Relaxed structures from a DFT study of Li in place of Zn at the 180° domain wall on (11-20) in wurtzite ZnO

They can include metastable forms and reference structures, such as a clean host or a free molecule. Learned potentials proposed many of the starting structures, and made any amorphous part.

The defect with the wall at one place (LiO120Zn119, charge -1), relaxed in r2SCAN+rVV10:
240
Lattice="10.3901 0 0 0 11.1751 0 -0.0021 2.7935 24.3539" pbc="T T T"
O 2.77 3.071 0.854
Zn 4.8 3.097 0.866
O 7.964 3.071 0.852
Zn 9.994 3.098 0.864
O 0.172 4.944 0.852
Zn 2.201 4.917 0.866
O 5.368 4.944 0.853
Zn 7.397 4.918 0.865
O 2.771 8.659 0.856
Zn 4.8 8.685 0.867
O 7.965 8.658 0.853
Zn 9.994 8.684 0.866
O 0.172 10.531 0.853
Zn 2.202 10.505 0.868
O 5.368 10.531 0.854
Zn 7.398 10.505 0.865
Zn 4.754 0.287 2.458
Zn 9.95 0.288 2.456
O 0.185 2.147 2.459
Zn 2.157 2.139 2.458
O 5.38 2.147 2.462
Zn 7.352 2.14 2.456
O 2.782 5.868 2.462
Zn 4.755 5.874 2.457
O 7.977 5.867 2.461
Zn 9.95 5.876 2.456
O 0.184 7.735 2.463
Zn 2.157 7.728 2.459
O 5.38 7.734 2.463
Zn 7.353 7.727 2.457
O 2.782 11.455 2.464
O 7.977 11.455 2.461
O 2.776 3.073 4.071
Zn 4.747 3.079 4.081
O 7.97 3.073 4.069
Zn 9.943 3.081 4.078
O 0.178 4.944 4.069
Zn 2.15 4.934 4.081
O 5.373 4.942 4.07
Zn 7.345 4.935 4.08
O 2.776 8.66 4.072
Zn 4.748 8.667 4.082
O 7.971 8.66 4.071
Zn 9.943 8.669 4.083
O 0.178 10.531 4.069
Zn 2.15 10.523 4.085
O 5.373 10.529 4.071
Zn 7.345 10.522 4.08
O 0.178 2.148 5.678
Zn 2.15 2.142 5.695
O 5.373 2.145 5.683
Zn 7.347 2.142 5.693
O 2.776 5.869 5.684
Zn 4.748 5.871 5.694
O 7.97 5.868 5.685
Zn 9.944 5.873 5.694
O 0.176 7.736 5.687
Zn 2.149 7.732 5.696
O 5.374 7.733 5.685
Zn 7.347 7.732 5.696
O 2.775 11.455 5.688
Zn 4.748 11.457 5.697
O 7.969 11.454 5.684
Zn 9.943 11.459 5.695
O 2.781 3.075 7.296
Zn 4.752 3.075 7.309
O 7.97 3.073 7.296
Zn 9.942 3.076 7.306
O 0.18 4.94 7.294
Zn 2.151 4.935 7.307
O 5.376 4.939 7.296
Zn 7.348 4.934 7.308
O 2.777 8.662 7.297
Zn 4.748 8.667 7.308
O 7.972 8.659 7.3
Zn 9.947 8.669 7.318
O 0.177 10.529 7.291
Zn 2.147 10.525 7.318
O 5.375 10.527 7.298
Zn 7.349 10.524 7.312
O 0.19 2.144 8.893
Zn 2.158 2.131 8.925
O 5.385 2.14 8.908
Zn 7.362 2.138 8.934
O 2.788 5.878 8.903
Zn 4.76 5.872 8.926
O 7.977 5.866 8.912
Zn 9.95 5.865 8.93
O 0.181 7.72 8.912
Zn 2.15 7.739 8.932
O 5.383 7.73 8.908
Zn 7.356 7.729 8.933
O 2.783 11.451 8.917
Zn 4.747 11.455 8.934
O 7.98 11.456 8.907
Zn 9.962 11.45 8.954
O 2.774 3.083 10.505
Zn 4.8 3.085 10.517
O 7.978 3.062 10.521
Zn 10.031 3.052 10.541
O 0.178 4.923 10.509
Zn 2.203 4.922 10.503
O 5.377 4.932 10.512
Zn 7.411 4.898 10.518
O 2.769 8.675 10.513
Zn 4.789 8.693 10.508
O 7.96 8.661 10.521
Zn 10.002 8.706 10.525
O 0.154 10.523 10.515
Zn 2.128 10.527 10.549
O 5.382 10.523 10.51
Zn 7.416 10.518 10.529
Zn 2.767 2.109 12.225
O 4.819 2.149 12.227
Zn 8.095 2.078 12.249
O 10.072 2.112 12.219
Zn 0.216 5.866 12.236
O 2.25 5.869 12.221
Zn 5.415 5.886 12.232
O 7.442 5.863 12.228
Zn 2.805 7.723 12.229
O 4.839 7.728 12.221
Zn 8.015 7.71 12.238
O 10.037 7.706 12.222
Li 0.267 11.464 12.232
O 2.286 11.453 12.226
Zn 5.369 11.472 12.238
O 7.388 11.457 12.242
Zn 0.257 3.033 13.79
O 2.236 3.085 13.838
Zn 5.463 3.067 13.807
O 7.431 3.064 13.825
Zn 2.86 4.932 13.816
O 4.835 4.932 13.831
Zn 8.062 4.916 13.816
O 10.031 4.918 13.837
Zn 0.249 8.7 13.798
O 2.229 8.651 13.836
Zn 5.454 8.671 13.815
O 7.423 8.668 13.828
Zn 2.819 10.529 13.806
O 4.808 10.513 13.844
Zn 8.107 10.53 13.796
O 10.036 10.523 13.821
Zn 2.863 2.138 15.43
O 4.838 2.143 15.441
Zn 8.063 2.132 15.431
Zn 0.271 5.866 15.428
O 2.244 5.866 15.444
Zn 5.467 5.868 15.433
O 7.438 5.866 15.437
Zn 2.864 7.73 15.435
O 4.838 7.727 15.442
Zn 8.067 7.732 15.424
O 10.036 7.724 15.433
Zn 0.259 11.447 15.389
Zn 5.462 11.451 15.427
O 7.429 11.45 15.435
O 10.031 2.145 15.451
O 2.238 11.458 15.456
Zn 0.274 3.072 17.041
Zn 5.466 3.071 17.041
Zn 2.87 4.935 17.045
Zn 8.067 4.935 17.04
Zn 0.267 8.667 17.029
Zn 5.468 8.663 17.041
Zn 2.865 10.525 17.045
Zn 8.069 10.526 17.031
O 2.247 3.074 17.06
O 7.438 3.074 17.054
O 4.843 4.936 17.056
O 10.039 4.937 17.057
O 2.242 8.66 17.059
O 7.44 8.66 17.051
O 4.839 10.523 17.058
O 10.038 10.529 17.053
Zn 2.87 2.141 18.662
O 4.844 2.144 18.669
Zn 8.067 2.141 18.657
O 10.039 2.147 18.672
Zn 0.274 5.872 18.658
O 2.247 5.867 18.67
Zn 5.469 5.869 18.659
O 7.442 5.868 18.665
Zn 2.87 7.731 18.66
O 4.844 7.732 18.667
Zn 8.068 7.732 18.655
O 10.04 7.735 18.663
Zn 0.272 11.457 18.652
O 2.246 11.455 18.675
Zn 5.469 11.455 18.658
O 7.441 11.453 18.663
Zn 0.274 3.08 20.272
O 2.246 3.072 20.285
Zn 5.469 3.078 20.271
O 7.441 3.072 20.28
Zn 2.872 4.934 20.273
O 4.844 4.941 20.282
Zn 8.067 4.934 20.269
O 10.039 4.943 20.282
Zn 0.273 8.668 20.267
O 2.246 8.659 20.284
Zn 5.469 8.666 20.27
O 7.441 8.659 20.279
Zn 2.871 10.521 20.275
O 4.844 10.528 20.283
Zn 8.067 10.522 20.267
O 10.039 10.53 20.281
Zn 0.267 5.875 21.894
O 2.239 5.867 21.892
Zn 5.463 5.874 21.895
O 7.435 5.867 21.889
Zn 2.865 7.727 21.896
O 4.837 7.734 21.89
Zn 8.06 7.728 21.893
O 10.032 7.735 21.888
Zn 0.266 11.462 21.894
O 2.239 11.455 21.894
Zn 5.463 11.461 21.896
O 7.435 11.454 21.888
Zn 2.865 13.314 21.898
O 4.837 13.321 21.891
Zn 8.06 13.314 21.894
O 10.032 13.322 21.892
Zn 0.223 3.097 23.487
O 2.252 3.071 23.501
Zn 5.417 3.097 23.487
O 7.446 3.07 23.498
Zn 2.82 4.917 23.488
O 4.85 4.943 23.499
Zn 8.015 4.917 23.485
O 10.044 4.944 23.497
Zn 0.222 8.685 23.485
O 2.252 8.658 23.5
Zn 5.417 8.684 23.486
O 7.447 8.658 23.497
Zn 2.82 10.505 23.489
O 4.85 10.531 23.5
Zn 8.015 10.505 23.485
O 10.044 10.531 23.499

The defect with the wall at one place (LiO120Zn119, charge -1), relaxed in r2SCAN+rVV10:
240
Lattice="10.3901 0 0 0 11.1751 0 -0.0021 2.7935 24.3539" pbc="T T T"
O 2.776 3.071 0.859
Zn 4.806 3.097 0.87
O 7.971 3.072 0.857
Zn 10.001 3.098 0.87
O 0.179 4.944 0.858
Zn 2.208 4.918 0.871
O 5.373 4.944 0.858
Zn 7.404 4.918 0.869
O 2.777 8.658 0.86
Zn 4.806 8.684 0.871
O 7.971 8.659 0.857
Zn 10.001 8.685 0.872
O 0.179 10.531 0.86
Zn 2.208 10.505 0.873
O 5.374 10.531 0.858
Zn 7.404 10.505 0.869
Zn 4.761 0.287 2.462
Zn 9.957 0.287 2.464
O 0.192 2.148 2.465
Zn 2.164 2.14 2.463
O 5.386 2.147 2.466
Zn 7.359 2.14 2.46
O 2.789 5.868 2.468
Zn 4.761 5.874 2.462
O 7.984 5.868 2.465
Zn 9.957 5.876 2.462
O 0.192 7.736 2.469
Zn 2.164 7.728 2.464
O 5.387 7.734 2.466
Zn 7.359 7.728 2.461
O 2.789 11.455 2.469
O 7.985 11.456 2.463
O 2.782 3.073 4.077
Zn 4.754 3.079 4.086
O 7.977 3.073 4.073
Zn 9.95 3.081 4.085
O 0.185 4.944 4.075
Zn 2.157 4.935 4.088
O 5.38 4.941 4.075
Zn 7.352 4.935 4.084
O 2.783 8.66 4.078
Zn 4.755 8.666 4.087
O 7.978 8.66 4.073
Zn 9.95 8.669 4.09
O 0.185 10.531 4.077
Zn 2.157 10.523 4.09
O 5.38 10.528 4.074
Zn 7.352 10.522 4.082
O 0.185 2.147 5.686
Zn 2.157 2.142 5.701
O 5.379 2.144 5.688
Zn 7.353 2.142 5.696
O 2.781 5.868 5.692
Zn 4.754 5.87 5.698
O 7.976 5.868 5.687
Zn 9.95 5.873 5.699
O 0.184 7.736 5.694
Zn 2.156 7.732 5.702
O 5.38 7.732 5.69
Zn 7.354 7.732 5.697
O 2.782 11.454 5.694
Zn 4.755 11.456 5.699
O 7.977 11.455 5.683
Zn 9.951 11.458 5.706
O 2.785 3.074 7.303
Zn 4.757 3.072 7.317
O 7.976 3.075 7.298
Zn 9.95 3.072 7.316
O 0.185 4.938 7.3
Zn 2.156 4.936 7.317
O 5.38 4.937 7.301
Zn 7.353 4.936 7.312
O 2.784 8.661 7.307
Zn 4.756 8.664 7.317
O 7.981 8.661 7.299
Zn 9.957 8.668 7.329
O 0.185 10.53 7.304
Zn 2.155 10.527 7.326
O 5.384 10.524 7.299
Zn 7.359 10.526 7.313
O 0.192 2.145 8.906
Zn 2.16 2.133 8.927
O 5.385 2.143 8.917
Zn 7.36 2.138 8.927
O 2.784 5.866 8.921
Zn 4.755 5.869 8.925
O 7.979 5.866 8.913
Zn 9.953 5.866 8.929
O 0.187 7.724 8.924
Zn 2.156 7.732 8.934
O 5.386 7.727 8.915
Zn 7.359 7.73 8.922
O 2.793 11.451 8.924
Zn 4.761 11.452 8.93
O 7.986 11.458 8.903
Zn 9.965 11.447 8.969
O 2.792 3.064 10.533
Zn 4.76 3.067 10.55
O 7.987 3.086 10.519
O 0.192 4.919 10.521
Zn 2.161 4.916 10.541
O 5.388 4.933 10.527
Zn 7.363 4.933 10.541
O 2.801 8.667 10.529
Zn 4.769 8.672 10.542
O 7.994 8.652 10.521
O 0.188 10.523 10.537
O 5.414 10.513 10.514
Zn 9.966 3.035 10.566
Zn 9.974 8.701 10.559
Zn 2.117 10.53 10.562
Zn 7.403 10.529 10.552
O 0.149 2.113 12.137
Zn 2.126 2.077 12.107
O 5.404 2.149 12.13
Zn 7.457 2.109 12.132
O 2.781 5.863 12.13
Zn 4.808 5.886 12.126
O 7.973 5.87 12.136
Zn 10.006 5.867 12.122
O 0.185 7.707 12.135
Zn 2.208 7.711 12.119
O 5.384 7.728 12.136
Zn 7.418 7.723 12.128
O 2.835 11.457 12.117
Zn 4.854 11.473 12.12
O 7.937 11.453 12.131
Li 9.954 11.466 12.124
Zn 0.19 3.051 13.816
O 2.243 3.06 13.836
Zn 5.423 3.084 13.84
Zn 2.812 4.895 13.839
O 4.846 4.931 13.845
O 10.044 4.922 13.847
Zn 0.221 8.705 13.833
O 2.263 8.659 13.837
Zn 5.434 8.692 13.849
O 7.454 8.675 13.845
Zn 2.808 10.516 13.828
O 4.841 10.522 13.847
Zn 8.096 10.526 13.808
O 10.069 10.522 13.84
O 7.45 3.081 13.852
Zn 8.019 4.921 13.853
Zn 2.861 2.138 15.422
O 4.838 2.139 15.449
Zn 8.064 2.13 15.433
Zn 0.272 5.863 15.427
O 2.246 5.865 15.444
Zn 5.462 5.871 15.431
Zn 2.866 7.727 15.425
O 4.84 7.729 15.449
Zn 8.072 7.738 15.425
O 10.041 7.719 15.445
Zn 0.261 11.448 15.401
O 7.441 11.45 15.44
O 2.243 11.455 15.45
Zn 5.476 11.454 15.423
O 10.032 2.143 15.464
O 7.434 5.877 15.454
Zn 5.47 3.074 17.048
Zn 2.874 4.934 17.048
Zn 8.071 4.934 17.05
Zn 0.276 8.668 17.04
Zn 5.475 8.666 17.048
Zn 2.873 10.523 17.045
Zn 8.076 10.525 17.038
Zn 0.28 3.075 17.051
O 2.252 3.072 17.061
O 7.441 3.075 17.061
O 4.846 4.938 17.06
O 10.042 4.939 17.062
O 2.25 8.658 17.056
O 7.445 8.661 17.059
O 4.847 10.526 17.058
O 10.045 10.528 17.065
Zn 2.875 2.141 18.663
O 4.848 2.144 18.674
Zn 8.072 2.142 18.662
O 10.044 2.147 18.678
Zn 0.278 5.872 18.663
O 2.252 5.867 18.672
Zn 5.473 5.87 18.663
O 7.446 5.869 18.673
Zn 2.875 7.732 18.661
O 4.848 7.733 18.671
Zn 8.073 7.732 18.661
O 10.045 7.735 18.67
Zn 0.279 11.459 18.661
O 2.253 11.453 18.673
Zn 5.474 11.456 18.66
O 7.447 11.454 18.668
Zn 0.279 3.08 20.279
O 2.251 3.072 20.287
Zn 5.474 3.078 20.276
O 7.446 3.072 20.286
Zn 2.876 4.934 20.276
O 4.848 4.941 20.286
Zn 8.072 4.934 20.276
O 10.043 4.943 20.287
Zn 0.279 8.669 20.274
O 2.251 8.659 20.286
Zn 5.474 8.667 20.275
O 7.446 8.66 20.285
Zn 2.877 10.522 20.277
O 4.849 10.529 20.285
Zn 8.072 10.523 20.272
O 10.044 10.53 20.288
Zn 0.272 5.876 21.9
O 2.244 5.868 21.895
Zn 5.467 5.874 21.899
O 7.439 5.868 21.895
Zn 2.869 7.728 21.899
O 4.841 7.734 21.895
Zn 8.065 7.728 21.898
O 10.037 7.736 21.894
Zn 0.272 11.462 21.901
O 2.244 11.455 21.896
Zn 5.467 11.461 21.899
O 7.439 11.455 21.893
Zn 2.869 13.315 21.901
O 4.841 13.321 21.895
Zn 8.064 13.314 21.899
O 10.037 13.322 21.898
Zn 0.228 3.097 23.494
O 2.258 3.071 23.505
Zn 5.422 3.097 23.491
O 7.451 3.071 23.502
Zn 2.824 4.918 23.492
O 4.854 4.944 23.503
Zn 8.02 4.917 23.49
O 10.05 4.944 23.503
Zn 0.228 8.685 23.491
O 2.257 8.658 23.503
Zn 5.422 8.685 23.49
O 7.452 8.659 23.502
Zn 2.825 10.505 23.493
O 4.854 10.531 23.503
Zn 8.021 10.505 23.489
O 10.05 10.531 23.505

The defect with the wall at one place (LiO120Zn119, charge -1), relaxed in r2SCAN+rVV10:
240
Lattice="10.3901 0 0 0 11.1751 0 -0.0021 2.7935 24.3539" pbc="T T T"
O 2.776 3.073 0.859
Zn 4.805 3.096 0.87
O 7.971 3.073 0.858
Zn 10.001 3.097 0.87
O 0.179 4.943 0.859
Zn 2.208 4.919 0.871
O 5.373 4.942 0.858
Zn 7.403 4.919 0.87
O 2.776 8.66 0.86
Zn 4.806 8.683 0.87
O 7.972 8.66 0.859
Zn 10.001 8.684 0.872
O 0.179 10.53 0.86
Zn 2.208 10.507 0.872
O 5.373 10.529 0.859
Zn 7.403 10.506 0.87
Zn 4.763 0.286 2.463
Zn 9.96 0.287 2.465
O 0.194 2.147 2.465
Zn 2.167 2.141 2.464
O 5.389 2.146 2.465
Zn 7.361 2.14 2.461
O 2.791 5.869 2.467
Zn 4.763 5.874 2.462
O 7.987 5.869 2.465
Zn 9.959 5.875 2.463
O 0.194 7.735 2.468
Zn 2.166 7.729 2.465
O 5.389 7.733 2.466
Zn 7.361 7.728 2.462
O 2.791 11.455 2.468
O 7.987 11.456 2.464
O 2.787 3.073 4.077
Zn 4.759 3.078 4.086
O 7.982 3.073 4.072
Zn 9.955 3.08 4.085
O 0.189 4.943 4.075
Zn 2.161 4.935 4.088
O 5.384 4.941 4.075
Zn 7.357 4.935 4.084
O 2.787 8.66 4.078
Zn 4.759 8.666 4.086
O 7.983 8.66 4.074
Zn 9.955 8.669 4.09
O 0.19 10.53 4.077
Zn 2.162 10.523 4.09
O 5.385 10.528 4.074
Zn 7.357 10.522 4.084
O 0.192 2.147 5.685
Zn 2.164 2.142 5.702
O 5.387 2.144 5.687
Zn 7.361 2.142 5.696
O 2.788 5.869 5.691
Zn 4.761 5.869 5.699
O 7.983 5.868 5.686
Zn 9.957 5.872 5.7
O 0.191 7.735 5.693
Zn 2.163 7.733 5.703
O 5.387 7.732 5.689
Zn 7.361 7.732 5.698
O 2.79 11.454 5.694
Zn 4.763 11.456 5.701
O 7.985 11.455 5.684
Zn 9.959 11.458 5.707
O 2.794 3.075 7.303
Zn 4.766 3.071 7.316
O 7.987 3.076 7.296
Zn 9.961 3.072 7.316
O 0.193 4.938 7.3
Zn 2.165 4.936 7.317
O 5.388 4.937 7.301
Zn 7.362 4.936 7.312
O 2.792 8.661 7.307
Zn 4.764 8.663 7.315
O 7.991 8.66 7.299
Zn 9.966 8.668 7.328
O 0.195 10.529 7.304
Zn 2.165 10.528 7.327
O 5.395 10.523 7.299
Zn 7.37 10.525 7.315
O 0.205 2.143 8.906
Zn 2.174 2.136 8.932
O 5.402 2.142 8.913
Zn 7.378 2.139 8.927
O 2.794 5.868 8.92
Zn 4.766 5.867 8.927
O 7.988 5.867 8.912
Zn 9.963 5.863 8.933
O 0.196 7.722 8.923
Zn 2.165 7.735 8.937
O 5.395 7.727 8.913
Zn 7.37 7.734 8.926
Zn 4.78 11.449 8.934
O 2.811 11.454 8.921
O 7.998 11.457 8.905
Zn 9.978 11.444 8.972
O 2.81 3.067 10.533
Zn 4.778 3.067 10.54
O 7.998 3.081 10.522
O 0.197 4.922 10.527
Zn 2.166 4.919 10.535
O 5.396 4.936 10.53
Zn 7.37 4.931 10.533
O 2.808 8.663 10.533
Zn 4.777 8.673 10.533
O 7.997 8.65 10.527
O 0.208 10.517 10.533
O 5.427 10.518 10.522
Zn 9.977 3.032 10.562
Zn 9.977 8.697 10.553
Zn 2.137 10.532 10.552
Zn 7.419 10.537 10.56
O 0.208 2.123 12.139
Zn 2.138 2.109 12.146
O 5.429 2.143 12.137
Zn 7.42 2.106 12.145
O 2.796 5.866 12.141
Zn 4.767 5.868 12.148
O 7.995 5.869 12.142
O 0.201 7.707 12.147
Zn 2.17 7.731 12.147
O 5.399 7.722 12.139
Zn 7.374 7.733 12.147
O 2.848 11.455 12.137
Zn 4.809 11.454 12.145
O 8.021 11.459 12.135
Li 9.97 11.453 12.146
Zn 9.97 5.852 12.15
Zn 10.01 3.038 13.706
O 2.797 3.07 13.736
Zn 4.82 3.079 13.723
Zn 2.198 4.902 13.727
O 5.378 4.933 13.747
Zn 7.409 4.917 13.734
O 2.791 8.675 13.737
Zn 4.814 8.691 13.729
Zn 9.998 8.711 13.718
O 0.168 10.523 13.74
Zn 2.146 10.515 13.694
O 5.414 10.518 13.744
Zn 7.47 10.537 13.71
O 7.971 3.079 13.754
O 0.174 4.91 13.754
O 7.964 8.658 13.752
Zn 2.817 2.119 15.446
Zn 0.211 5.88 15.449
O 2.245 5.871 15.449
Zn 2.808 7.721 15.442
Zn 0.196 11.457 15.419
O 2.247 11.459 15.447
Zn 5.425 11.465 15.447
O 4.851 2.137 15.456
Zn 8.016 2.127 15.46
O 10.038 2.14 15.469
Zn 5.41 5.886 15.456
O 7.438 5.87 15.462
O 4.84 7.729 15.455
Zn 8.013 7.716 15.456
O 10.037 7.724 15.451
O 7.45 11.457 15.465
Zn 0.265 3.075 17.044
Zn 5.455 3.076 17.043
Zn 2.856 4.937 17.038
Zn 8.056 4.933 17.047
Zn 0.259 8.668 17.033
Zn 5.454 8.667 17.041
Zn 2.853 10.527 17.028
Zn 8.059 10.52 17.048
O 2.238 3.077 17.058
O 7.426 3.077 17.07
O 4.829 4.936 17.064
O 10.028 4.936 17.067
O 2.233 8.662 17.058
O 7.426 8.662 17.067
O 4.829 10.524 17.06
O 10.028 10.525 17.066
Zn 2.865 2.14 18.662
O 4.837 2.146 18.674
O 10.034 2.148 18.678
Zn 0.269 5.875 18.666
O 2.241 5.867 18.671
Zn 5.463 5.872 18.665
O 7.434 5.867 18.675
Zn 2.864 7.731 18.661
O 4.837 7.734 18.672
Zn 8.062 7.729 18.667
O 10.034 7.736 18.671
Zn 0.271 11.46 18.661
O 2.243 11.453 18.669
Zn 5.461 11.458 18.662
O 7.433 11.454 18.677
Zn 8.063 13.314 18.668
Zn 0.271 3.08 20.278
O 2.243 3.072 20.285
Zn 5.465 3.078 20.276
O 7.437 3.072 20.288
Zn 2.867 4.935 20.274
O 4.839 4.941 20.287
Zn 8.063 4.934 20.277
O 10.035 4.943 20.288
Zn 0.27 8.669 20.273
O 2.242 8.66 20.285
Zn 5.465 8.667 20.275
O 7.437 8.66 20.288
Zn 2.867 10.523 20.273
O 4.839 10.529 20.286
Zn 8.064 10.522 20.277
O 10.035 10.531 20.287
Zn 0.266 5.875 21.9
O 2.238 5.868 21.895
Zn 5.46 5.874 21.899
O 7.433 5.868 21.896
Zn 2.862 7.728 21.898
O 4.835 7.734 21.895
Zn 8.058 7.728 21.9
O 10.031 7.735 21.895
Zn 0.266 11.462 21.9
O 2.238 11.455 21.895
Zn 5.46 11.461 21.899
O 7.433 11.455 21.897
Zn 2.863 13.315 21.899
O 4.835 13.321 21.896
Zn 8.058 13.315 21.901
O 10.031 13.322 21.898
Zn 0.224 3.096 23.494
O 2.254 3.072 23.504
Zn 5.418 3.095 23.492
O 7.447 3.073 23.503
Zn 2.821 4.919 23.491
O 4.85 4.942 23.503
Zn 8.017 4.919 23.491
O 10.046 4.943 23.503
Zn 0.224 8.684 23.491
O 2.253 8.66 23.503
Zn 5.418 8.683 23.491
O 7.448 8.66 23.503
Zn 2.82 10.507 23.492
O 4.85 10.53 23.503
Zn 8.017 10.506 23.492
O 10.047 10.53 23.504

The defect with the wall at one place (LiO120Zn119, charge -1), relaxed in r2SCAN+rVV10:
240
Lattice="10.3901 0 0 0 11.1751 0 -0.0021 2.7935 24.3539" pbc="T T T"
O 2.774 3.074 0.859
Zn 4.803 3.095 0.87
O 7.97 3.074 0.858
Zn 9.999 3.096 0.87
O 0.177 4.943 0.858
Zn 2.206 4.921 0.87
O 5.371 4.942 0.859
Zn 7.401 4.92 0.87
O 2.774 8.661 0.859
Zn 4.803 8.682 0.87
O 7.97 8.662 0.858
Zn 9.999 8.684 0.871
O 0.177 10.53 0.86
Zn 2.206 10.508 0.872
O 5.371 10.529 0.859
Zn 7.401 10.508 0.87
Zn 4.763 0.286 2.463
O 7.987 0.282 2.463
Zn 9.959 0.287 2.464
O 0.194 2.147 2.464
Zn 2.166 2.142 2.464
O 5.389 2.146 2.465
Zn 7.361 2.141 2.461
O 2.791 5.87 2.466
Zn 4.763 5.874 2.462
O 7.987 5.87 2.464
Zn 9.959 5.876 2.462
O 0.194 7.735 2.467
Zn 2.166 7.73 2.465
O 5.389 7.733 2.466
Zn 7.361 7.729 2.462
O 2.791 11.457 2.468
O 2.789 3.074 4.076
Zn 4.761 3.079 4.085
O 7.984 3.074 4.072
Zn 9.956 3.081 4.084
O 0.191 4.944 4.074
Zn 2.163 4.936 4.087
O 5.386 4.941 4.074
Zn 7.358 4.936 4.083
O 2.789 8.661 4.077
Zn 4.761 8.667 4.086
O 7.984 8.661 4.073
Zn 9.957 8.669 4.089
O 0.192 10.531 4.075
Zn 2.163 10.524 4.09
O 5.386 10.529 4.074
Zn 7.359 10.523 4.083
O 0.195 2.148 5.683
Zn 2.167 2.143 5.701
O 5.39 2.145 5.686
Zn 7.364 2.143 5.695
O 2.791 5.87 5.69
Zn 4.764 5.87 5.698
O 7.986 5.869 5.685
Zn 9.96 5.873 5.699
O 0.194 7.736 5.691
Zn 2.166 7.734 5.703
O 5.39 7.732 5.688
Zn 7.363 7.733 5.697
O 2.793 11.455 5.693
Zn 4.765 11.456 5.7
O 7.988 11.456 5.683
Zn 9.962 11.458 5.705
O 2.799 3.076 7.303
Zn 4.771 3.072 7.315
O 7.991 3.076 7.295
Zn 9.965 3.072 7.315
O 0.198 4.938 7.298
Zn 2.17 4.937 7.316
O 5.393 4.937 7.3
Zn 7.366 4.937 7.31
O 2.797 8.662 7.306
Zn 4.769 8.664 7.314
O 7.995 8.661 7.297
Zn 9.971 8.668 7.326
O 0.2 10.53 7.302
Zn 2.17 10.529 7.327
O 5.399 10.523 7.298
Zn 7.374 10.526 7.314
O 0.211 2.144 8.904
Zn 2.179 2.137 8.931
O 5.407 2.142 8.912
Zn 7.383 2.139 8.925
O 2.799 5.868 8.919
Zn 4.771 5.868 8.925
O 7.994 5.868 8.911
Zn 9.969 5.864 8.93
O 0.202 7.723 8.92
Zn 2.172 7.736 8.936
O 5.401 7.727 8.912
Zn 7.376 7.734 8.924
Zn 4.785 11.449 8.933
O 2.817 11.454 8.922
O 8.005 11.457 8.903
Zn 9.984 11.445 8.97
O 2.817 3.068 10.533
Zn 4.786 3.064 10.542
O 8.004 3.08 10.521
O 0.204 4.921 10.523
Zn 2.174 4.921 10.537
O 5.403 4.935 10.527
Zn 7.379 4.931 10.534
O 2.818 8.665 10.532
Zn 4.787 8.671 10.535
O 8.005 8.651 10.525
O 0.215 10.518 10.531
O 5.435 10.517 10.521
Zn 9.984 3.031 10.562
Zn 9.986 8.697 10.552
Zn 2.145 10.535 10.557
Zn 7.429 10.54 10.56
O 0.211 2.129 12.142
Zn 2.141 2.11 12.139
O 5.432 2.147 12.143
Zn 7.425 2.105 12.14
O 2.803 5.863 12.143
Zn 4.773 5.868 12.139
O 7.999 5.864 12.143
Zn 9.974 5.853 12.14
O 0.21 7.708 12.143
Zn 2.178 7.731 12.139
O 5.407 7.725 12.142
Zn 7.382 7.731 12.14
Li 9.979 11.449 12.141
O 2.855 11.453 12.142
Zn 4.817 11.455 12.139
O 8.019 11.454 12.141
Zn 9.981 3.031 13.725
Zn 4.779 3.066 13.745
O 2.813 8.668 13.749
Zn 9.983 8.696 13.739
Zn 2.14 10.534 13.731
Zn 7.423 10.537 13.722
O 2.811 3.069 13.75
O 8.001 3.083 13.761
O 0.201 4.918 13.76
Zn 2.17 4.92 13.752
O 5.4 4.932 13.754
Zn 7.374 4.93 13.755
Zn 4.781 8.672 13.753
O 8.003 8.653 13.757
O 0.21 10.515 13.754
O 5.432 10.514 13.757
Zn 2.2 2.119 15.334
Zn 7.411 2.127 15.341
Zn 4.803 5.883 15.339
Zn 9.996 5.876 15.336
Zn 2.2 7.72 15.328
Zn 7.407 7.721 15.343
O 2.796 11.458 15.346
Zn 4.819 11.464 15.331
Zn 10 11.454 15.3
O 0.177 2.135 15.37
O 5.38 2.141 15.36
O 2.776 5.871 15.354
O 7.966 5.869 15.365
O 0.176 7.718 15.354
O 5.376 7.726 15.361
O 7.965 11.457 15.369
Zn 0.209 3.087 17.067
O 2.243 3.075 17.068
Zn 5.406 3.088 17.067
O 7.435 3.075 17.077
Zn 2.806 4.921 17.064
O 4.838 4.936 17.071
Zn 8.005 4.919 17.073
O 10.033 4.934 17.075
Zn 0.209 8.682 17.055
O 2.243 8.664 17.064
Zn 5.408 8.68 17.068
O 7.436 8.663 17.076
Zn 2.808 10.512 17.053
O 4.84 10.524 17.071
Zn 8.011 10.51 17.069
O 10.035 10.526 17.069
Zn 2.851 2.14 18.657
O 4.824 2.144 18.678
O 10.021 2.144 18.682
Zn 0.256 5.874 18.659
O 2.228 5.87 18.675
Zn 5.449 5.872 18.66
O 7.421 5.87 18.68
Zn 2.85 7.731 18.654
O 4.824 7.731 18.677
Zn 8.051 7.728 18.663
O 10.023 7.733 18.673
Zn 0.255 11.459 18.654
O 2.229 11.454 18.671
Zn 5.45 11.459 18.659
O 7.422 11.456 18.681
Zn 8.049 13.313 18.663
Zn 0.263 3.082 20.281
O 2.234 3.071 20.287
Zn 5.457 3.08 20.279
O 7.428 3.071 20.29
Zn 2.86 4.933 20.277
O 4.831 4.942 20.288
Zn 8.056 4.932 20.281
O 10.027 4.944 20.288
Zn 0.263 8.67 20.275
O 2.234 8.659 20.285
Zn 5.457 8.668 20.278
O 7.428 8.659 20.289
Zn 2.859 10.521 20.275
O 4.83 10.529 20.288
Zn 8.057 10.52 20.28
O 10.028 10.531 20.287
Zn 0.259 5.875 21.899
O 2.232 5.868 21.896
Zn 5.454 5.874 21.899
O 7.426 5.868 21.898
Zn 2.856 7.729 21.898
O 4.829 7.733 21.896
Zn 8.052 7.728 21.901
O 10.025 7.735 21.895
Zn 0.259 11.462 21.899
O 2.232 11.455 21.895
Zn 5.454 11.461 21.899
O 7.426 11.455 21.898
Zn 2.856 13.315 21.9
O 4.828 13.32 21.897
Zn 8.052 13.315 21.901
O 10.024 13.322 21.899
Zn 0.22 3.095 23.494
O 2.249 3.073 23.504
Zn 5.413 3.095 23.492
O 7.442 3.074 23.503
Zn 2.816 4.92 23.492
O 4.845 4.941 23.503
Zn 8.012 4.919 23.492
O 10.042 4.942 23.503
Zn 0.22 8.683 23.491
O 2.249 8.661 23.502
Zn 5.414 8.682 23.491
O 7.443 8.661 23.503
Zn 2.816 10.508 23.492
O 4.845 10.529 23.503
Zn 8.013 10.507 23.493
O 10.042 10.53 23.504
